Relaxed structures from a DFT study of B on C's site in SiC (F-43m); 3C polytype

They can include metastable forms, forms that only their symmetry keeps from distorting, and reference structures, such as a clean host or a free molecule. Many lattices were held, and may come from another functional. Learned potentials proposed many of the starting structures, and made any amorphous part.

A supercell with the defect (1 B, 107 C and 108 Si atoms, charge +1, net moment 2 μB), relaxed in HSE06:
216
Lattice="0 13.0701 0 -13.0701 0 0 0 0 13.0701" pbc="T T T"
Si -10.893 2.176 0.001
Si -6.537 2.175 0.005
Si -2.176 2.175 0.004
Si -8.717 4.354 0.004
Si -4.356 4.356 0.005
Si 0.001 4.354 0.002
Si -10.895 6.536 0.003
Si -6.536 6.535 0.005
Si -2.177 6.536 0.002
Si -8.717 8.716 0.004
Si -4.355 8.714 0.002
Si 0 8.714 -0.001
Si -10.893 10.892 0.001
Si -6.538 10.893 0.003
Si -2.177 10.892 -0.001
Si -8.715 13.069 0.001
Si -4.356 13.067 0.003
Si 0 13.069 0.001
C -11.981 1.089 1.09
C -7.626 1.087 1.091
C -3.268 1.089 1.09
C -9.805 3.266 1.091
C -5.447 3.266 1.091
C -1.089 3.267 1.089
C -11.98 5.446 1.088
C -7.625 5.445 1.091
C -3.267 5.446 1.089
C -9.803 7.624 1.09
C -5.446 7.625 1.089
C -1.087 7.626 1.086
C -11.98 9.803 1.088
C -7.625 9.802 1.09
C -3.266 9.805 1.087
C -9.803 11.98 1.09
C -5.446 11.982 1.088
C -1.089 11.982 1.088
Si -2.177 0.001 2.178
Si -8.717 2.174 2.176
Si -4.355 2.179 2.178
Si -0.001 2.177 2.179
Si -10.895 4.353 2.177
Si -6.534 4.357 2.178
Si -2.175 4.358 2.177
Si -13.065 6.537 2.173
Si -8.713 6.536 2.178
Si -4.353 6.538 2.177
Si -10.891 8.715 2.178
Si -6.534 8.716 2.178
Si -2.173 8.718 2.173
Si -13.069 10.893 2.177
Si -8.715 10.891 2.179
Si -4.354 10.897 2.173
Si -10.893 13.069 2.178
Si -6.538 13.067 2.177
C -9.803 1.089 3.268
C -5.444 1.087 3.266
C -1.089 1.09 3.267
C -11.981 3.266 3.267
C -7.625 3.267 3.267
C -3.267 3.268 3.267
C -9.805 5.447 3.266
C -5.444 5.447 3.267
C -1.078 5.446 3.256
C -11.978 7.626 3.265
C -7.624 7.625 3.267
C -3.261 7.63 3.259
C -9.802 9.802 3.267
C -5.445 9.813 3.256
C -1.086 9.806 3.264
C -11.98 11.982 3.267
C -7.625 11.98 3.267
C -3.266 11.983 3.265
Si -6.545 2.165 4.346
Si -8.727 4.346 4.346
Si -2.157 6.544 4.336
Si -4.348 8.734 4.336
Si 0 0.001 4.356
Si -10.897 2.174 4.354
Si -2.178 2.179 4.356
Si -4.35 4.366 4.351
Si 0.001 4.358 4.354
Si -10.894 6.536 4.355
Si -6.525 6.542 4.352
Si -13.065 8.718 4.352
Si -8.713 8.713 4.356
Si -10.891 10.892 4.355
Si -6.534 10.892 4.354
Si -2.173 10.897 4.352
Si -8.717 13.066 4.354
Si -4.355 13.068 4.356
C -11.981 1.089 5.446
C -7.627 1.087 5.447
C -3.267 1.088 5.445
C -9.805 3.265 5.447
C -5.439 3.261 5.441
C -1.089 3.268 5.445
C -11.981 5.446 5.445
C -7.632 5.453 5.44
C -3.233 5.452 5.411
C -9.804 7.625 5.445
C -1.081 7.631 5.439
C -5.439 7.658 5.412
C -11.978 9.805 5.444
C -7.624 9.803 5.445
C -3.261 9.811 5.439
C -9.803 11.98 5.446
C -5.446 11.98 5.445
C -1.086 11.983 5.444
Si -8.734 2.158 6.533
Si -4.358 2.166 6.536
Si 0 2.178 6.534
Si -6.61 4.283 6.498
Si -10.897 4.355 6.535
Si -2.173 4.366 6.528
Si -8.726 6.534 6.536
Si 0.001 6.538 6.531
Si -4.295 6.595 6.475
Si -10.894 8.714 6.533
Si -6.525 8.718 6.528
Si -2.157 8.734 6.526
Si -13.065 10.897 6.532
Si -8.713 10.892 6.534
Si -4.353 10.893 6.531
Si -10.895 13.067 6.534
Si -6.536 13.065 6.535
Si -2.177 13.067 6.534
C -9.811 1.081 7.628
C -5.448 1.086 7.626
C -1.088 1.087 7.622
C -7.649 3.243 7.634
C -11.982 3.266 7.625
C -3.262 3.261 7.616
C -9.806 5.444 7.626
C -1.089 5.447 7.623
B -5.409 5.484 7.586
C -11.981 7.625 7.624
C -7.632 7.629 7.617
C -3.233 7.658 7.618
C -9.805 9.804 7.622
C -5.444 9.803 7.623
C -1.078 9.814 7.623
C -11.98 11.982 7.624
C -7.625 11.979 7.625
C -3.267 11.98 7.624
Si -10.897 2.175 8.715
Si -6.541 2.161 8.719
Si -2.168 2.165 8.723
Si -8.731 4.351 8.719
Si 0.001 4.357 8.713
Si -10.897 6.535 8.714
Si -2.173 6.542 8.704
Si -8.727 8.724 8.723
Si -4.35 8.719 8.704
Si 0.001 8.716 8.712
Si -10.895 10.893 8.716
Si -6.534 10.892 8.713
Si -2.175 10.893 8.712
Si -8.717 13.065 8.715
Si -4.356 13.065 8.714
Si 0.001 13.067 8.716
Si -4.318 4.283 8.787
Si -6.609 6.572 8.787
C -11.983 1.087 9.804
C -7.629 1.083 9.807
C -3.269 1.087 9.805
C -5.456 3.244 9.826
C -9.809 3.263 9.807
C -1.089 3.267 9.803
C -11.982 5.445 9.804
C -7.649 5.436 9.827
C -3.262 5.454 9.809
C -9.805 7.623 9.805
C -5.439 7.629 9.809
C -1.089 7.625 9.802
C -11.981 9.803 9.803
C -7.625 9.803 9.803
C -3.267 9.803 9.802
C -9.804 11.979 9.804
C -5.447 11.979 9.803
C -1.089 11.98 9.803
Si -13.068 2.175 10.895
Si -8.717 2.174 10.895
Si -4.355 2.158 10.912
Si -2.168 4.346 10.904
Si -10.897 4.355 10.895
Si -6.541 4.351 10.909
Si -8.734 6.537 10.912
Si -4.358 6.534 10.904
Si 0 6.536 10.892
Si -10.896 8.715 10.895
Si -6.545 8.724 10.904
Si -2.178 8.714 10.891
Si -8.717 10.894 10.896
Si -4.355 10.892 10.891
Si -0.001 10.891 10.893
Si -10.893 13.069 10.894
Si -6.537 13.065 10.895
Si -2.176 13.066 10.895
C -9.804 1.087 11.983
C -5.449 1.081 11.989
C -1.09 1.089 11.981
C -11.983 3.266 11.983
C -7.629 3.263 11.987
C -3.269 3.265 11.983
C -9.811 5.442 11.989
C -5.448 5.444 11.984
C -1.088 5.448 11.983
C -11.981 7.624 11.981
C -7.627 7.623 11.983
C -3.267 7.625 11.982
C -9.803 9.802 11.981
C -5.444 9.804 11.983
C -1.089 9.802 11.98
C -11.981 11.98 11.981
C -7.626 11.979 11.982
C -3.268 11.98 11.981

A supercell with the defect (1 B, 107 C and 108 Si atoms, charge +1), relaxed in HSE06:
216
Lattice="0 13.0701 0 -13.0701 0 0 0 0 13.0701" pbc="T T T"
Si 0 -0.001 0.002
Si -10.892 2.176 0.001
Si -6.535 2.173 0.005
Si -2.176 2.175 0.007
Si -13.066 4.356 0.005
Si -8.714 4.351 0.006
Si -4.352 4.352 0.008
Si -10.894 6.538 0.001
Si -6.531 6.531 0.008
Si -2.173 6.535 0.005
Si -8.716 8.716 0.003
Si -4.352 8.713 0.004
Si 0.001 8.715 -0.001
Si -10.892 10.892 0
Si -6.538 10.892 0
Si -2.177 10.892 0
Si -8.714 13.068 0
Si -4.356 13.066 0.005
C -11.981 1.088 1.09
C -7.627 1.086 1.09
C -3.268 1.088 1.092
C -9.806 3.265 1.089
C -5.447 3.267 1.092
C -1.088 3.267 1.092
C -11.979 5.445 1.087
C -7.626 5.445 1.09
C -3.266 5.447 1.091
C -9.802 7.624 1.086
C -5.445 7.625 1.09
C -1.086 7.628 1.088
C -11.979 9.803 1.087
C -7.624 9.802 1.086
C -3.267 9.806 1.088
C -9.802 11.979 1.088
C -5.445 11.98 1.088
C -1.089 11.981 1.09
Si -10.893 -0.001 2.178
Si -2.179 0.002 2.18
Si -8.719 2.174 2.176
Si -4.357 2.179 2.18
Si -0.002 2.178 2.18
Si -10.898 4.355 2.174
Si -6.537 4.356 2.18
Si -2.177 4.358 2.178
Si -13.066 6.54 2.173
Si -8.716 6.535 2.178
Si -4.354 6.537 2.179
Si -10.891 8.716 2.177
Si -6.535 8.716 2.178
Si -2.174 8.72 2.174
Si -8.715 10.891 2.177
Si -4.356 10.898 2.175
Si 0.001 10.894 2.178
Si -6.539 13.068 2.176
C -9.805 1.087 3.266
C -5.447 1.09 3.267
C -1.091 1.091 3.269
C -11.984 3.267 3.266
C -7.632 3.267 3.263
C -3.269 3.271 3.269
C -9.816 5.448 3.255
C -5.448 5.449 3.269
C -1.083 5.447 3.261
C -11.98 7.628 3.263
C -7.627 7.627 3.265
C -3.264 7.632 3.261
C -9.803 9.803 3.265
C -5.446 9.815 3.256
C -1.088 9.807 3.265
C -11.981 11.981 3.267
C -7.626 11.98 3.266
C -3.268 11.985 3.267
Si -6.551 2.173 4.349
Si -8.74 4.353 4.335
Si -2.163 6.551 4.341
Si -4.351 8.736 4.335
Si -4.358 0.003 4.358
Si -0.002 0.002 4.357
Si -10.899 2.174 4.353
Si -2.182 2.182 4.359
Si -4.361 4.366 4.357
Si 0 4.357 4.355
Si -10.897 6.536 4.351
Si -6.537 6.538 4.353
Si -13.066 8.72 4.352
Si -8.715 8.715 4.353
Si -10.892 10.893 4.354
Si -6.535 10.895 4.352
Si -2.175 10.899 4.353
Si -8.718 13.067 4.353
C -11.984 1.088 5.446
C -7.631 1.087 5.445
C -3.271 1.094 5.449
C -9.812 3.263 5.442
C -5.444 3.263 5.438
C -1.09 3.269 5.447
C -11.983 5.447 5.444
C -7.665 5.447 5.412
C -3.245 5.446 5.425
C -9.809 7.628 5.442
C -1.082 7.632 5.442
C -5.441 7.659 5.412
C -11.98 9.807 5.444
C -7.626 9.804 5.443
C -3.262 9.811 5.441
C -9.804 11.98 5.445
C -5.447 11.983 5.446
C -1.089 11.985 5.446
Si -6.536 0.002 6.535
Si -2.179 0.002 6.536
Si -8.738 2.159 6.532
Si -4.363 2.183 6.543
Si -0.001 2.177 6.536
Si -6.638 4.329 6.505
Si -10.9 4.352 6.531
Si -2.177 4.364 6.539
Si -8.735 6.525 6.517
Si -0.001 6.537 6.533
Si -4.314 6.623 6.495
Si -10.897 8.714 6.53
Si -6.522 8.726 6.518
Si -2.157 8.737 6.53
Si -13.067 10.898 6.533
Si -8.712 10.895 6.531
Si -4.352 10.897 6.53
Si -10.897 13.066 6.534
B -5.342 5.349 7.522
C -9.815 1.078 7.626
C -5.449 1.093 7.628
C -1.088 1.088 7.626
C -7.664 3.237 7.626
C -11.984 3.266 7.626
C -3.254 3.258 7.624
C -9.809 5.443 7.623
C -1.09 5.448 7.627
C -11.981 7.626 7.624
C -7.616 7.611 7.602
C -3.231 7.659 7.621
C -9.8 9.8 7.618
C -5.443 9.804 7.622
C -1.078 9.815 7.624
C -11.979 11.979 7.624
C -7.625 11.981 7.625
C -3.267 11.983 7.625
Si -8.716 -0.001 8.714
Si -4.356 0.001 8.715
Si -10.899 2.172 8.713
Si -6.538 2.176 8.717
Si -2.169 2.17 8.731
Si -8.738 4.338 8.706
Si -0.001 4.355 8.716
Si -10.9 6.531 8.71
Si -2.173 6.538 8.716
Si -8.726 8.724 8.721
Si -4.339 8.727 8.7
Si 0.001 8.716 8.713
Si -10.892 10.892 8.716
Si -6.531 10.896 8.709
Si -2.174 10.896 8.712
Si -13.068 13.067 8.717
Si -4.321 4.327 8.812
Si -6.624 6.607 8.797
C -11.981 1.085 9.805
C -7.627 1.087 9.805
C -3.266 1.086 9.81
C -5.445 3.237 9.841
C -9.811 3.262 9.807
C -1.084 3.266 9.811
C -11.982 5.445 9.804
C -7.622 5.42 9.799
C -3.232 5.446 9.842
C -9.799 7.618 9.798
C -5.424 7.608 9.789
C -1.086 7.627 9.805
C -11.977 9.801 9.802
C -7.619 9.795 9.796
C -3.265 9.804 9.804
C -9.801 11.977 9.802
C -5.446 11.98 9.803
C -1.088 11.98 9.804
Si -6.535 -0.001 10.894
Si -13.067 2.174 10.897
Si -8.716 2.174 10.894
Si -4.353 2.159 10.916
Si -6.526 4.338 10.913
Si -10.899 4.351 10.893
Si -2.157 4.353 10.918
Si -8.73 6.541 10.907
Si -4.339 6.523 10.911
Si 0.001 6.535 10.895
Si -10.895 8.715 10.894
Si -6.543 8.722 10.902
Si -2.175 8.714 10.893
Si -8.715 10.894 10.893
Si -4.352 10.895 10.889
Si 0.001 10.891 10.893
Si -10.891 13.068 10.893
Si -2.176 13.067 10.896
C -9.803 1.086 11.982
C -5.447 1.078 11.993
C -1.088 1.087 11.983
C -11.981 3.265 11.984
C -7.629 3.263 11.987
C -3.263 3.263 11.99
C -9.804 5.439 11.981
C -5.444 5.443 11.986
C -1.077 5.447 11.994
C -11.978 7.624 11.98
C -7.62 7.618 11.976
C -3.264 7.627 11.985
C -9.799 9.799 11.977
C -5.44 9.799 11.977
C -1.088 9.803 11.981
C -11.979 11.978 11.98
C -7.624 11.977 11.979
C -3.267 11.979 11.982
